Relaxed structures from a DFT study of interstitial Zr inside the layer in free-standing monolayer 1T-ZrS2

They can include metastable forms and reference structures, such as a clean host or a free molecule. Learned potentials proposed many of the starting structures, and made any amorphous part.

A slab (S72Zr37, charge +1, net moment 1 μB), relaxed in r2SCAN+rVV10:
109
Lattice="22.0701 0 0 -11.035 19.1132 0 0 0 19" pbc="T T F"
S 19.896 1.387 7.591
S 11.148 16.536 7.589
S 7.367 16.995 7.749
S 16.415 1.172 7.891
S 9.222 13.63 7.89
S 5.539 13.74 7.883
S 1.833 13.8 7.912
S 3.634 17.04 7.883
S 12.828 1.115 8.048
S -1.827 7.415 8.039
S -3.696 10.607 8.014
S 0.002 10.596 7.978
S 3.703 10.569 7.988
S 7.379 10.552 8.048
S -5.527 13.824 8.036
S -1.857 13.816 7.976
S -0.03 17.036 7.987
S 9.163 1.107 8.138
S 14.676 4.273 8.093
S 18.382 4.293 8.078
S 1.865 7.386 8.078
S 5.54 7.382 8.139
S 12.844 7.415 8.139
S 16.517 7.429 8.082
S 11.038 10.573 8.092
S 14.693 10.589 8.08
S 12.909 13.772 8.075
S -3.705 17.035 8.076
Zr 10.591 18.857 8.13
S 0.121 4.173 8.206
S 10.996 4.255 8.174
S 9.183 7.395 8.174
S -7.361 17.132 8.203
S 5.444 1.083 8.318
S 3.659 4.174 8.32
S 7.306 4.218 8.264
S 1.646 0.95 8.704
Zr 18.264 0.067 9.121
Zr 9.189 15.784 9.121
Zr 5.51 15.923 9.203
Zr 3.675 12.745 9.344
Zr 1.84 15.923 9.344
Zr 14.678 0.005 9.416
Zr -1.847 9.57 9.443
Zr 1.842 9.572 9.436
Zr -3.67 12.728 9.441
Zr 0.002 12.743 9.373
Zr 7.343 12.708 9.417
Zr -1.824 15.923 9.434
Zr 11.036 0.001 9.499
Zr -1.839 3.186 9.502
Zr 16.523 3.229 9.487
Zr -3.683 6.381 9.502
Zr -0.021 6.419 9.516
Zr -5.517 9.557 9.5
Zr 5.518 9.557 9.5
Zr -7.351 12.734 9.499
Zr 11.058 12.695 9.485
Zr -9.196 15.929 9.499
Zr -5.486 15.885 9.513
Zr 12.861 3.192 9.564
Zr 3.693 6.405 9.584
Zr 11.035 6.371 9.626
Zr 14.707 6.386 9.558
Zr 9.194 9.542 9.564
Zr 12.883 9.544 9.557
Zr -3.641 19.109 9.582
Zr 9.197 3.191 9.654
Zr 7.362 6.37 9.655
Zr 5.527 3.191 9.796
Zr 1.846 3.33 9.88
Zr -7.227 19.047 9.878
S 9.391 18.164 10.297
S 3.731 14.896 10.735
S 7.377 14.94 10.681
S 5.592 18.032 10.681
S 18.397 1.982 10.797
S 1.854 11.719 10.825
S 0.041 14.859 10.825
S 10.916 14.941 10.795
Zr 0.446 0.256 10.871
S 14.742 2.079 10.923
S -1.872 5.342 10.926
S -3.656 8.526 10.92
S -0.001 8.542 10.909
S -5.48 11.685 10.918
S -1.807 11.699 10.861
S 5.497 11.732 10.861
S 9.172 11.727 10.922
S -7.344 14.821 10.922
S -3.638 14.841 10.906
S 1.874 18.007 10.86
S 11.067 2.079 11.012
S 12.894 5.297 11.023
S 16.563 5.291 10.964
S 7.334 8.545 11.012
S 11.035 8.518 11.022
S 14.733 8.507 10.986
S 3.657 8.562 10.952
S 12.864 11.699 10.962
S -1.791 17.999 10.951
S 7.404 2.074 11.116
S 9.204 5.314 11.086
S 5.498 5.374 11.116
S 1.815 5.484 11.111
S -5.377 17.942 11.109
S 3.671 2.119 11.251
S -0.112 2.576 11.411
S -8.857 17.727 11.41

A slab (S72Zr37, charge +1, net moment 3 μB), relaxed in r2SCAN+rVV10:
109
Lattice="22.0701 0 0 -11.035 19.1132 0 0 0 19" pbc="T T F"
S 19.897 1.388 7.606
S 11.151 16.536 7.602
S 7.439 17.039 7.801
S 16.41 1.186 7.917
S 0.003 10.596 7.941
S 9.232 13.617 7.912
S -1.857 13.818 7.941
S 1.847 13.809 7.882
S 5.563 13.754 7.875
S 3.657 17.056 7.877
S -1.84 7.418 8.016
S -3.705 10.603 7.997
S 3.722 10.57 7.973
S -5.531 13.81 8.015
S -0.02 17.052 7.973
S 12.831 1.129 8.064
S 14.666 4.276 8.127
S 18.361 4.297 8.085
S 1.872 7.388 8.054
S 16.501 7.426 8.089
S 7.393 10.546 8.062
S 11.036 10.562 8.126
S 14.682 10.577 8.089
S 12.903 13.753 8.082
S -3.7 17.04 8.052
S 9.17 1.124 8.152
S 0.102 4.179 8.188
S 10.987 4.257 8.215
S 5.557 7.379 8.153
S 9.18 7.387 8.214
S 12.833 7.409 8.176
S -7.364 17.111 8.184
Zr 10.541 18.827 8.161
S 5.451 1.083 8.303
S 3.662 4.18 8.306
S 7.298 4.214 8.3
S 1.636 0.946 8.648
Zr 18.213 0.095 9.165
Zr 9.188 15.724 9.159
Zr 5.507 15.922 9.201
Zr 0.008 12.747 9.337
Zr 3.676 12.747 9.317
Zr 1.841 15.923 9.318
Zr 14.655 0.012 9.438
Zr -1.848 9.581 9.42
Zr 1.84 9.583 9.404
Zr -3.662 12.723 9.42
Zr 7.337 12.686 9.434
Zr -1.817 15.916 9.404
Zr 11.036 -0.001 9.508
Zr -1.854 3.212 9.503
Zr 16.509 3.253 9.525
Zr -3.691 6.394 9.503
Zr -0.036 6.445 9.484
Zr -5.517 9.558 9.503
Zr 5.517 9.558 9.507
Zr -7.343 12.721 9.503
Zr 11.072 12.671 9.522
Zr -9.183 15.903 9.499
Zr -5.472 15.859 9.483
Zr 12.856 3.197 9.609
Zr 3.697 6.431 9.577
Zr 14.699 6.392 9.59
Zr 9.196 9.535 9.608
Zr 12.885 9.535 9.59
Zr -3.617 19.099 9.574
Zr 9.197 3.19 9.699
Zr 7.362 6.37 9.699
Zr 11.03 6.368 9.677
Zr 5.532 3.193 9.816
Zr 1.847 3.392 9.843
Zr -7.175 19.017 9.837
S 9.406 18.171 10.35
S 3.737 14.899 10.717
S 7.38 14.935 10.706
S 5.59 18.035 10.71
Zr 0.503 0.29 10.837
S 18.4 2.003 10.82
S -1.798 11.704 10.834
S 1.855 11.726 10.801
S 0.048 14.857 10.801
S 10.934 14.935 10.816
S -1.868 5.361 10.923
S -3.646 8.536 10.918
S -0.003 8.551 10.883
S -5.466 11.688 10.918
S 5.481 11.737 10.861
S -7.326 14.816 10.921
S -3.632 14.836 10.883
S -1.795 17.984 10.95
S 1.869 17.991 10.863
S 11.058 2.063 11.042
S 14.738 2.074 10.959
S 16.569 5.305 10.991
S 7.315 8.546 11.041
S 14.742 8.512 11.011
S 3.642 8.568 10.951
S 9.166 11.727 10.956
S 12.877 11.698 10.99
S 7.378 2.057 11.136
S 9.191 5.307 11.132
S 12.895 5.297 11.07
S 5.471 5.361 11.137
S 1.802 5.497 11.095
S 11.035 8.519 11.069
S -5.375 17.927 11.091
S 3.59 2.071 11.205
S -0.117 2.578 11.398
S -8.86 17.723 11.396

A slab (S72Zr37, charge +2, net moment 2 μB), relaxed in HSE06:
109
Lattice="22.0655 0 0 -11.0328 19.1093 0 0 0 19" pbc="T T F"
S 19.888 1.385 7.609
S 11.145 16.526 7.615
S 7.439 17.032 7.811
S 16.401 1.186 7.924
S 0.002 10.593 7.935
S 9.23 13.609 7.936
S 5.568 13.745 7.89
S -1.86 13.814 7.938
S 1.846 13.805 7.878
S 3.655 17.057 7.886
S -1.846 7.412 8.007
S 1.873 7.384 8.046
S -3.713 10.599 7.993
S 3.726 10.566 7.971
S -5.539 13.805 8.018
S -0.021 17.052 7.97
S 12.83 1.133 8.081
S 14.66 4.273 8.142
S 18.359 4.288 8.096
S 16.492 7.422 8.1
S 7.398 10.546 8.089
S 14.672 10.576 8.108
S 12.893 13.754 8.11
S -3.704 17.038 8.052
S 9.168 1.127 8.155
S 0.103 4.167 8.18
S 10.988 4.259 8.236
S 5.562 7.378 8.156
S 9.182 7.39 8.241
S 12.827 7.409 8.197
S 11.03 10.562 8.154
S -7.372 17.115 8.191
Zr 10.539 18.823 8.155
S 5.449 1.086 8.314
S 3.668 4.177 8.31
S 7.298 4.214 8.311
S 1.629 0.937 8.669
Zr 18.206 0.099 9.16
Zr 9.189 15.718 9.168
Zr 5.503 15.917 9.189
Zr 0.004 12.742 9.317
Zr 3.673 12.742 9.309
Zr 1.838 15.919 9.307
Zr 14.65 0.012 9.443
Zr -1.85 9.577 9.399
Zr 1.84 9.579 9.383
Zr -3.663 12.719 9.405
Zr -1.817 15.913 9.386
Zr 11.033 0 9.503
Zr -1.848 3.201 9.496
Zr 16.503 3.255 9.526
Zr -3.69 6.392 9.494
Zr -0.037 6.444 9.463
Zr -5.516 9.555 9.502
Zr 5.517 9.555 9.507
Zr -7.342 12.719 9.508
Zr 7.336 12.682 9.452
Zr 11.07 12.666 9.541
Zr -9.185 15.91 9.505
Zr -5.47 15.856 9.475
Zr 12.851 3.197 9.62
Zr 3.698 6.429 9.56
Zr 14.697 6.391 9.597
Zr 9.194 9.531 9.63
Zr 12.883 9.533 9.606
Zr -3.617 19.097 9.564
Zr 9.195 3.192 9.701
Zr 7.361 6.368 9.704
Zr 11.029 6.368 9.692
Zr 5.531 3.193 9.821
Zr 1.845 3.392 9.829
Zr -7.172 19.012 9.838
S 9.407 18.172 10.329
S 3.735 14.897 10.7
S 7.37 14.937 10.696
S 5.587 18.027 10.69
Zr 0.496 0.288 10.846
S 18.406 1.995 10.81
S -1.796 11.7 10.809
S 1.851 11.721 10.772
S 0.045 14.852 10.772
S 10.929 14.945 10.82
S -1.86 5.355 10.892
S -3.639 8.534 10.896
S 0 8.546 10.854
S 3.636 8.564 10.925
S -5.459 11.688 10.903
S 5.472 11.733 10.857
S -7.325 14.823 10.905
S -3.628 14.837 10.861
S -1.796 17.977 10.926
S 1.866 17.984 10.852
S 11.055 2.058 11.037
S 14.74 2.073 10.952
S 16.573 5.304 10.984
S 7.308 8.544 11.043
S 14.747 8.511 11.011
S 9.163 11.729 10.964
S 12.88 11.699 10.996
S 7.379 2.052 11.121
S 9.188 5.303 11.133
S 12.896 5.296 11.069
S 5.465 5.364 11.121
S 1.801 5.496 11.069
S 11.035 8.517 11.075
S -5.37 17.922 11.078
S 3.59 2.075 11.191
S -0.11 2.582 11.384
S -8.854 17.725 11.391

A slab (S72Zr37, charge +1, net moment 1 μB), relaxed in HSE06:
109
Lattice="22.0655 0 0 -11.0328 19.1093 0 0 0 19" pbc="T T F"
S 19.891 1.386 7.594
S 11.146 16.53 7.597
S 7.361 16.988 7.755
S 16.41 1.171 7.894
S 9.22 13.626 7.899
S 5.535 13.736 7.89
S 1.831 13.797 7.918
S 3.631 17.034 7.888
S -1.826 7.413 8.038
S -3.697 10.607 8.019
S 0.001 10.593 7.981
S 3.702 10.566 7.993
S -5.528 13.822 8.044
S -1.859 13.814 7.983
S -0.032 17.032 7.993
S 9.161 1.107 8.147
S 12.824 1.114 8.053
S 14.673 4.27 8.097
S 18.381 4.286 8.082
S 1.867 7.383 8.081
S 5.539 7.38 8.147
S 12.84 7.415 8.144
S 16.514 7.428 8.084
S 7.378 10.549 8.056
S 11.034 10.574 8.102
S 14.688 10.59 8.088
S 12.902 13.775 8.089
S -3.707 17.033 8.084
Zr 10.596 18.856 8.137
S 0.127 4.166 8.208
S 10.993 4.254 8.181
S 9.181 7.395 8.182
S -7.36 17.135 8.212
S 5.443 1.081 8.329
S 3.658 4.173 8.328
S 7.304 4.218 8.272
S 1.651 0.951 8.718
Zr 18.262 0.065 9.115
Zr 9.187 15.782 9.118
Zr 5.504 15.918 9.203
Zr 3.672 12.74 9.342
Zr 1.836 15.919 9.343
Zr 14.674 0.005 9.412
Zr -1.848 9.566 9.439
Zr 1.84 9.568 9.431
Zr -3.672 12.726 9.443
Zr -0.001 12.739 9.371
Zr 7.341 12.705 9.415
Zr -1.826 15.919 9.433
Zr 11.033 0 9.499
Zr -1.83 3.17 9.496
Zr 16.522 3.228 9.482
Zr -3.68 6.375 9.494
Zr -0.023 6.415 9.509
Zr -5.516 9.555 9.497
Zr 5.517 9.555 9.5
Zr -7.353 12.736 9.501
Zr 11.056 12.695 9.489
Zr -9.204 15.942 9.502
Zr -5.489 15.882 9.515
Zr 12.86 3.191 9.563
Zr 3.692 6.404 9.584
Zr 11.034 6.371 9.626
Zr 14.705 6.384 9.552
Zr 9.193 9.542 9.567
Zr 12.881 9.543 9.555
Zr -3.64 19.104 9.585
Zr 9.197 3.191 9.655
Zr 7.362 6.37 9.656
Zr 5.529 3.192 9.797
Zr 1.846 3.327 9.882
Zr -7.227 19.044 9.883
S 9.384 18.158 10.281
S 3.728 14.892 10.727
S 7.375 14.937 10.672
S 5.59 18.03 10.669
S 18.393 1.976 10.786
S 1.852 11.715 10.815
S 0.039 14.855 10.816
S 10.906 14.943 10.791
Zr 0.439 0.251 10.862
S 14.74 2.077 10.913
S -1.87 5.335 10.908
S -3.656 8.521 10.907
S -0.002 8.536 10.895
S 3.655 8.561 10.943
S -5.48 11.681 10.91
S -1.808 11.695 10.851
S 5.493 11.73 10.852
S 9.167 11.726 10.917
S -7.347 14.823 10.915
S -3.639 14.839 10.899
S -1.79 17.995 10.944
S 1.873 18.003 10.851
S 11.066 2.078 11.004
S 12.893 5.296 11.012
S 16.561 5.289 10.951
S 7.331 8.544 11.006
S 11.033 8.516 11.015
S 14.73 8.503 10.976
S 12.86 11.697 10.957
S 7.403 2.075 11.11
S 9.203 5.313 11.079
S 5.498 5.374 11.11
S 1.812 5.484 11.1
S -5.376 17.938 11.103
S 3.672 2.121 11.244
S -0.114 2.577 11.401
S -8.855 17.722 11.406

A slab (S72Zr37, charge +1, net moment 3 μB), relaxed in HSE06:
109
Lattice="22.0655 0 0 -11.0328 19.1093 0 0 0 19" pbc="T T F"
S 19.888 1.383 7.611
S 11.143 16.531 7.612
S 7.43 17.029 7.816
S 16.404 1.184 7.924
S 9.227 13.615 7.926
S 1.845 13.805 7.9
S 5.557 13.75 7.893
S 3.654 17.047 7.893
S -1.842 7.417 8.023
S -3.704 10.601 8.007
S 0.002 10.595 7.953
S 3.719 10.57 7.984
S -5.53 13.806 8.024
S -1.856 13.813 7.954
S -0.019 17.045 7.984
S 12.83 1.126 8.07
S 14.665 4.273 8.132
S 18.361 4.292 8.092
S 1.869 7.388 8.056
S 16.499 7.424 8.095
S 7.389 10.548 8.07
S 11.033 10.565 8.133
S 14.679 10.578 8.097
S 12.898 13.755 8.094
S -3.7 17.033 8.056
S 9.171 1.121 8.151
S 0.103 4.175 8.191
S 10.989 4.255 8.212
S 5.555 7.381 8.151
S 9.179 7.389 8.212
S 12.832 7.409 8.177
S -7.364 17.111 8.193
Zr 10.536 18.821 8.165
S 5.45 1.08 8.301
S 3.66 4.18 8.301
S 7.3 4.215 8.291
S 1.633 0.941 8.658
Zr 18.202 0.091 9.164
Zr 9.178 15.717 9.166
Zr 5.499 15.915 9.217
Zr 0.007 12.743 9.346
Zr 3.673 12.742 9.329
Zr 1.839 15.919 9.329
Zr 14.649 0.009 9.441
Zr -1.848 9.578 9.423
Zr 1.838 9.58 9.407
Zr -3.661 12.72 9.424
Zr 7.331 12.682 9.441
Zr -1.817 15.912 9.407
Zr 20.215 3.202 9.499
Zr 16.506 3.251 9.525
Zr -3.689 6.39 9.502
Zr -0.037 6.442 9.48
Zr -5.516 9.555 9.504
Zr 5.515 9.556 9.507
Zr -7.343 12.721 9.505
Zr 11.068 12.669 9.527
Zr -5.472 15.856 9.481
Zr 12.879 15.907 9.501
Zr 0.001 19.107 9.506
Zr 12.853 3.194 9.604
Zr 3.696 6.432 9.567
Zr 14.696 6.389 9.585
Zr 9.193 9.535 9.605
Zr 12.881 9.533 9.586
Zr -3.614 19.095 9.565
Zr 9.197 3.19 9.685
Zr 7.36 6.37 9.685
Zr 11.028 6.367 9.666
Zr 5.535 3.195 9.798
Zr 1.85 3.392 9.835
Zr -7.169 19.015 9.836
S 9.403 18.169 10.338
S 3.731 14.894 10.724
S 7.376 14.93 10.711
S 5.586 18.033 10.71
Zr 0.5 0.287 10.829
S 18.396 1.998 10.811
S -1.801 11.699 10.833
S 1.852 11.719 10.802
S 0.043 14.853 10.803
S 10.928 14.933 10.812
S -1.867 5.353 10.911
S -3.647 8.531 10.911
S -0.004 8.543 10.876
S 3.641 8.561 10.942
S -5.468 11.685 10.912
S 5.478 11.729 10.861
S -7.33 14.817 10.913
S -3.635 14.834 10.877
S -1.798 17.983 10.941
S 1.864 17.989 10.861
S 11.053 2.065 11.028
S 14.734 2.075 10.952
S 16.564 5.303 10.981
S 7.314 8.54 11.029
S 14.737 8.508 11
S 9.163 11.722 10.953
S 12.875 11.693 10.983
S 7.378 2.059 11.116
S 9.189 5.306 11.112
S 12.89 5.297 11.055
S 5.472 5.359 11.116
S 1.803 5.494 11.08
S 11.032 8.515 11.056
S -5.372 17.925 11.08
S 3.599 2.078 11.188
S -0.112 2.576 11.387
S -8.855 17.724 11.389

A slab (S72Zr37, net moment 2 μB), relaxed in HSE06:
109
Lattice="22.0655 0 0 -11.0328 19.1093 0 0 0 19" pbc="T T F"
S 19.888 1.384 7.601
S 11.141 16.529 7.6
S 7.359 16.988 7.774
S 16.414 1.166 7.903
S 9.216 13.631 7.904
S 5.532 13.742 7.9
S 1.833 13.798 7.936
S 3.635 17.029 7.9
S 12.828 1.109 8.047
S -1.825 7.418 8.044
S -3.691 10.609 8.026
S 0.002 10.597 7.99
S 3.7 10.572 8.003
S 7.375 10.554 8.048
S -5.522 13.82 8.045
S -1.855 13.812 7.99
S -0.027 17.028 8.002
S 9.166 1.103 8.138
S 14.678 4.271 8.092
S 18.38 4.29 8.076
S 1.865 7.389 8.078
S 5.538 7.386 8.139
S 12.845 7.416 8.132
S 16.518 7.43 8.078
S 11.037 10.577 8.093
S 14.693 10.591 8.079
S 12.904 13.773 8.078
S -3.701 17.029 8.078
Zr 10.588 18.851 8.15
S 0.122 4.176 8.205
S 10.997 4.253 8.16
S 9.181 7.397 8.161
S -7.355 17.127 8.205
S 5.446 1.076 8.304
S 3.655 4.178 8.305
S 7.309 4.22 8.251
S 1.651 0.952 8.7
Zr 18.257 0.062 9.133
Zr 9.181 15.779 9.134
Zr 5.502 15.916 9.233
Zr 14.671 0.006 9.42
Zr 1.839 9.568 9.444
Zr 0.001 12.74 9.391
Zr 3.672 12.739 9.361
Zr 7.34 12.702 9.421
Zr -1.827 15.918 9.444
Zr 1.835 15.919 9.36
Zr 11.033 0 9.5
Zr -1.832 3.174 9.499
Zr 16.524 3.228 9.487
Zr -3.679 6.374 9.498
Zr -0.024 6.413 9.511
Zr 14.704 6.383 9.545
Zr 12.88 9.543 9.546
Zr -5.516 9.555 9.499
Zr -1.847 9.567 9.452
Zr 5.517 9.555 9.501
Zr -7.354 12.737 9.5
Zr -3.671 12.726 9.453
Zr 11.057 12.697 9.488
Zr -9.202 15.938 9.5
Zr -5.491 15.882 9.512
Zr 9.198 3.19 9.64
Zr 12.861 3.192 9.555
Zr 3.693 6.407 9.58
Zr 7.362 6.371 9.64
Zr 11.033 6.37 9.608
Zr 9.194 9.542 9.556
Zr -3.637 19.104 9.579
Zr 5.532 3.194 9.769
Zr 1.851 3.33 9.867
Zr -7.223 19.047 9.866
S 9.383 18.157 10.3
S 7.379 14.931 10.697
S 5.588 18.035 10.696
S 18.388 1.983 10.794
S 1.852 11.712 10.839
S 0.036 14.857 10.839
S 3.724 14.89 10.75
S 10.911 14.934 10.795
Zr 0.447 0.256 10.851
S 14.735 2.081 10.921
S -1.872 5.338 10.921
S -3.66 8.519 10.918
S -0.005 8.533 10.906
S -5.485 11.68 10.919
S -1.812 11.693 10.866
S 5.495 11.724 10.863
S 9.169 11.72 10.922
S -7.346 14.82 10.922
S -3.645 14.839 10.906
S 1.868 18.007 10.862
S 11.061 2.082 10.997
S 12.889 5.298 11.008
S 16.555 5.29 10.953
S 7.333 8.538 10.998
S 11.032 8.513 11.009
S 14.725 8.501 10.971
S 3.658 8.555 10.953
S 12.859 11.692 10.954
S -1.794 18 10.953
S 7.399 2.08 11.101
S 9.201 5.312 11.064
S 5.501 5.367 11.101
S 1.816 5.478 11.097
S -5.379 17.943 11.096
S 3.674 2.121 11.227
S -0.109 2.578 11.399
S -8.852 17.725 11.4

A slab (S72Zr37), relaxed in HSE06:
109
Lattice="22.0655 0 0 -11.0328 19.1093 0 0 0 19" pbc="T T F"
S 19.882 1.549 7.772
S 1.869 13.818 7.841
S 5.62 13.806 7.843
S 11.283 16.442 7.772
S 3.734 17.072 7.842
S 9.161 1.088 7.946
S 16.467 1.242 7.948
S 1.805 7.428 7.924
S 5.523 7.39 7.947
S -0.022 10.615 7.921
S 3.705 10.609 7.876
S -1.851 13.782 7.921
S -3.699 16.958 7.924
S 0.007 17.013 7.875
S 7.656 17.159 7.893
S 5.411 1.027 8.007
S 12.853 1.141 7.969
S -0.051 4.249 8.039
S 3.595 4.174 8.007
S 7.283 4.205 8.031
S -1.908 7.451 8.031
S -3.717 10.594 8.043
S 7.415 10.56 7.971
S 9.309 13.638 7.95
S -5.535 13.731 8.032
S -7.38 16.94 8.04
S 11 4.266 8.07
S 14.673 4.31 8.125
S 18.277 4.38 8.134
S 9.194 7.394 8.071
S 11.068 10.552 8.127
S 12.931 13.637 8.136
Zr 10.05 18.541 8.079
S 12.851 7.42 8.16
S 16.49 7.45 8.15
S 14.696 10.556 8.152
S 1.352 0.781 8.408
Zr 5.721 16.042 9.175
Zr 18.319 0.204 9.326
Zr 3.649 6.389 9.342
Zr 1.858 9.596 9.319
Zr 5.513 9.568 9.338
Zr 0.051 12.769 9.316
Zr 3.746 12.808 9.263
Zr 9.336 15.762 9.328
Zr -1.793 15.921 9.319
Zr 1.932 15.949 9.262
Zr -3.675 19.075 9.342
Zr 0.01 19.1 9.337
Zr 14.725 0.03 9.359
Zr -0.036 6.432 9.409
Zr -1.824 9.592 9.433
Zr -3.638 12.734 9.434
Zr 7.389 12.737 9.361
Zr -5.481 15.862 9.41
Zr 5.442 3.142 9.476
Zr 9.145 3.163 9.45
Zr 12.819 3.184 9.503
Zr 1.742 3.269 9.472
Zr 20.098 3.29 9.521
Zr 7.312 6.338 9.451
Zr 9.167 9.509 9.505
Zr 12.898 15.761 9.523
Zr -7.332 18.983 9.473
Zr 16.461 3.25 9.575
Zr 10.995 6.348 9.563
Zr -3.715 6.436 9.581
Zr 14.674 6.387 9.617
Zr 12.868 9.514 9.618
Zr -5.51 9.558 9.57
Zr 11.045 12.63 9.578
Zr -7.317 12.675 9.583
S 9.387 18.158 10.487
S 3.796 14.931 10.635
Zr 0.465 0.27 10.686
S 1.902 11.726 10.722
S 0.074 14.894 10.722
S 7.366 14.872 10.719
S 1.84 18.03 10.749
S 5.529 18.053 10.717
S 7.297 2.059 10.847
S 5.431 5.29 10.847
S 1.827 5.371 10.845
S 0.051 8.547 10.823
S 3.661 8.5 10.769
S -1.753 11.727 10.828
S 5.502 11.688 10.75
S -3.605 14.88 10.823
S -5.469 18.006 10.846
S -1.84 18.03 10.768
S 3.547 2.048 10.863
S 10.976 2.065 10.864
S 14.657 2.082 10.918
S 9.109 5.259 10.92
S -1.838 5.437 10.935
S 7.276 8.472 10.866
S 9.131 11.652 10.92
S -7.244 14.8 10.937
S 18.353 2.158 10.96
S 12.813 5.271 10.995
S 16.521 5.341 11.037
S 10.971 8.46 10.997
S 14.72 8.498 11.047
S -3.621 8.574 10.97
S 12.886 11.637 11.039
S -5.417 11.686 10.971
S 11.045 14.815 10.962
S -0.08 2.573 11.228
S -8.846 17.755 11.228

A slab (S72Zr37, net moment 4 μB), relaxed in HSE06:
109
Lattice="22.0655 0 0 -11.0328 19.1093 0 0 0 19" pbc="T T F"
S 19.871 1.372 7.675
S 11.125 16.523 7.676
S 16.443 1.142 8.033
S -1.858 7.445 7.991
S -3.706 10.6 7.995
S 0.019 10.621 7.987
S 9.212 13.67 8.033
S -5.514 13.778 7.993
S -1.825 13.816 7.989
S 1.878 13.824 7.989
S 5.573 13.782 8.031
S 3.688 17.044 8.031
S 7.449 17.04 7.98
S 0.007 4.243 8.081
S 18.322 4.293 8.097
S 1.869 7.434 8.058
S 16.473 7.422 8.085
S 3.731 10.606 8.059
S 14.664 10.555 8.086
S 12.879 13.722 8.099
S -7.355 16.994 8.085
S -3.66 17.01 8.061
S 0.017 17.037 8.061
S 9.189 1.103 8.18
S 12.85 1.103 8.155
S 3.674 4.223 8.249
S 14.647 4.251 8.163
S 5.55 7.406 8.179
S 12.805 7.393 8.183
S 7.381 10.577 8.154
S 11.005 10.56 8.163
Zr 10.571 18.842 8.2
S 5.495 1.069 8.25
S 7.264 4.193 8.319
S 10.97 4.234 8.254
S 9.152 7.383 8.254
S 1.699 0.98 8.422
Zr 18.267 0.114 9.333
Zr 9.233 15.762 9.335
Zr -1.853 9.584 9.42
Zr 1.845 9.589 9.447
Zr -3.659 12.712 9.422
Zr 0.014 12.748 9.402
Zr 3.687 12.754 9.448
Zr 5.539 15.937 9.372
Zr -1.834 3.222 9.508
Zr 18.37 6.394 9.475
Zr -0.04 6.466 9.459
Zr 16.542 9.551 9.488
Zr 14.722 12.712 9.478
Zr -5.453 15.84 9.462
Zr -9.161 15.909 9.509
Zr -1.807 15.912 9.45
Zr 1.855 15.926 9.45
Zr 11.016 0 9.581
Zr 14.663 0.018 9.555
Zr 16.509 3.257 9.558
Zr 3.66 6.404 9.575
Zr 14.682 6.386 9.589
Zr 5.508 9.54 9.579
Zr 12.871 9.522 9.59
Zr 7.347 12.689 9.555
Zr 11.074 12.668 9.56
Zr -3.656 19.077 9.577
Zr 9.15 3.169 9.716
Zr 12.836 3.191 9.654
Zr 1.75 3.398 9.675
Zr 7.319 6.34 9.715
Zr 10.998 6.35 9.691
Zr 9.181 9.521 9.654
Zr -7.214 18.926 9.677
Zr 5.44 3.141 9.772
S 9.585 18.274 10.418
Zr 0.814 0.47 10.74
S 7.409 14.932 10.848
S 5.604 18.06 10.847
S 18.405 2.068 10.894
S -1.874 5.399 10.891
S -3.658 8.535 10.895
S -0.017 8.548 10.884
S -5.47 11.673 10.896
S -1.813 11.692 10.862
S 1.842 11.711 10.872
S -7.294 14.786 10.893
S -3.638 14.82 10.887
S 0.031 14.848 10.873
S 3.741 14.899 10.855
S 10.993 14.905 10.896
S 14.727 2.111 11.016
S 16.563 5.331 10.996
S 1.775 5.478 11.041
S 3.629 8.548 10.976
S 14.737 8.508 11.002
S 5.492 11.719 10.969
S 9.191 11.699 11.017
S 12.898 11.678 10.997
S -5.401 17.907 11.044
S -1.816 17.978 10.978
S 1.863 18.007 10.97
S 3.41 1.97 11.074
S 7.311 2.047 11.117
S 11.031 2.078 11.082
S 5.429 5.309 11.116
S 12.88 5.306 11.078
S 7.315 8.514 11.082
S 11.035 8.501 11.079
S 9.165 5.291 11.153
S -0.144 2.667 11.324
S -8.795 17.651 11.325
